Relaxed structures: Fm-3m Ag(111) on I4/mmm TaNi2(110)

7 cells of Ag(111) on 3 of TaNi2(110), with [12-3] along [3-3-1]; the film is strained by +2.2% and +0.5% in the plane and −0.9% along its normal. The learned potential PET-MAD placed the film on the substrate, for up to three pairs of terminations. DFT then relaxed up to 6 Å on each side of the interface, with the rest of the substrate held and the rest of the film rigid, and the same atoms of each slab alone.

The interface (Ag35Ni36Ta18), relaxed in r2SCAN+rVV10:
89
Lattice="-6.65 -3.9033 0 6.65 -3.9033 0 0 0 35.84" pbc="T T F"
Ni 0 -6.529 6.624
Ni -2.217 -5.184 6.625
Ni 2.216 -5.184 6.625
Ta -4.435 -3.903 6.56
Ta -0.002 -3.903 6.56
Ta 4.431 -3.903 6.56
Ni -2.217 -2.626 6.624
Ni 2.216 -2.626 6.624
Ni -0.001 -1.281 6.625
Ni -4.446 -5.185 8.724
Ni -0.013 -5.185 8.724
Ni 4.421 -5.185 8.724
Ta -2.224 -3.903 8.747
Ta 2.209 -3.903 8.747
Ta 6.643 -3.903 8.747
Ni -4.445 -2.623 8.729
Ni -0.012 -2.623 8.729
Ni 4.421 -2.623 8.729
Ni 0 -6.506 10.951
Ni -2.217 -5.204 10.951
Ni 2.217 -5.204 10.951
Ta -4.433 -3.903 10.951
Ta 0 -3.903 10.951
Ta 4.433 -3.903 10.951
Ni -2.217 -2.602 10.951
Ni 2.217 -2.602 10.951
Ni 0 -1.301 10.951
Ni 0.014 -5.202 13.116
Ta -6.636 -3.907 13.145
Ni 0.019 -2.598 13.119
Ni -2.198 -6.501 13.165
Ta -2.222 -3.899 13.167
Ta 2.236 -3.902 13.183
Ni -4.421 -2.6 13.2
Ni -2.197 -1.304 13.171
Ni 2.235 -1.313 13.201
Ni -0.005 -6.537 15.308
Ta 0.001 -3.893 15.313
Ni -0.029 -1.284 15.342
Ni -2.216 -5.177 15.399
Ni 2.2 -5.193 15.449
Ta -4.439 -3.925 15.433
Ta 4.421 -3.892 15.392
Ni -2.24 -2.606 15.417
Ni 2.206 -2.607 15.51
Ni -0.016 -5.224 17.345
Ni 0.084 -2.607 17.424
Ni -2.239 -6.472 17.512
Ta 2.22 -3.959 17.647
Ta -2.172 -3.855 17.597
Ta 6.624 -3.91 17.571
Ni -4.481 -2.632 17.572
Ni -2.196 -1.298 17.578
Ni -4.404 -5.191 17.7
Ag 3.062 -5.718 19.917
Ag 0.204 -5.176 19.892
Ag 4.909 -3.547 19.894
Ag -0.816 -2.375 19.865
Ag -5.404 -4.005 20.008
Ag -2.673 -4.773 20.086
Ag 1.984 -2.831 20.094
Ag 1.449 -6.279 22.293
Ag -1.381 -5.8 22.309
Ag 3.328 -4.078 22.286
Ag 0.443 -3.539 22.298
Ag -2.36 -2.969 22.274
Ag -0.46 -0.739 22.251
Ag -4.274 -5.177 22.394
Ag -0.156 -6.889 24.623
Ag 1.744 -4.658 24.623
Ag -1.106 -4.101 24.623
Ag -3.955 -3.543 24.623
Ag 3.644 -2.428 24.623
Ag 0.795 -1.87 24.623
Ag -2.055 -1.313 24.623
Ag 3.009 -5.782 26.948
Ag 0.159 -5.225 26.948
Ag -2.691 -4.667 26.948
Ag -5.541 -4.109 26.948
Ag 4.909 -3.552 26.948
Ag 2.059 -2.994 26.948
Ag -0.791 -2.437 26.948
Ag 1.422 -6.342 29.28
Ag -1.428 -5.785 29.28
Ag -4.277 -5.227 29.28
Ag 3.322 -4.112 29.28
Ag 0.472 -3.554 29.28
Ag -2.378 -2.997 29.28
Ag -0.478 -0.766 29.28

The strained slab of Fm-3m Ag(111) alone (Ag35), relaxed in r2SCAN+rVV10:
35
Lattice="-6.65 -3.9033 0 6.65 -3.9033 0 0 0 22.4" pbc="T T F"
Ag 3.026 -5.738 6.549
Ag 0.177 -5.18 6.549
Ag -2.671 -4.622 6.546
Ag -5.525 -4.063 6.548
Ag 4.925 -3.507 6.55
Ag 2.076 -2.949 6.547
Ag -0.774 -2.392 6.549
Ag 1.436 -6.311 8.88
Ag -1.415 -5.754 8.88
Ag -4.264 -5.195 8.879
Ag 3.335 -4.08 8.879
Ag 0.486 -3.523 8.88
Ag -2.365 -2.966 8.879
Ag -0.463 -0.736 8.88
Ag -0.159 -6.888 11.197
Ag 1.741 -4.658 11.197
Ag -1.109 -4.1 11.197
Ag -3.959 -3.543 11.197
Ag 3.64 -2.428 11.197
Ag 0.791 -1.87 11.197
Ag -2.059 -1.312 11.197
Ag 3.005 -5.782 13.522
Ag 0.155 -5.224 13.522
Ag -2.695 -4.667 13.522
Ag -5.545 -4.109 13.522
Ag 4.905 -3.552 13.522
Ag 2.055 -2.994 13.522
Ag -0.795 -2.436 13.522
Ag 1.418 -6.342 15.854
Ag -1.432 -5.785 15.854
Ag -4.281 -5.227 15.854
Ag 3.318 -4.112 15.854
Ag 0.468 -3.554 15.854
Ag -2.382 -2.996 15.854
Ag -0.482 -0.766 15.854
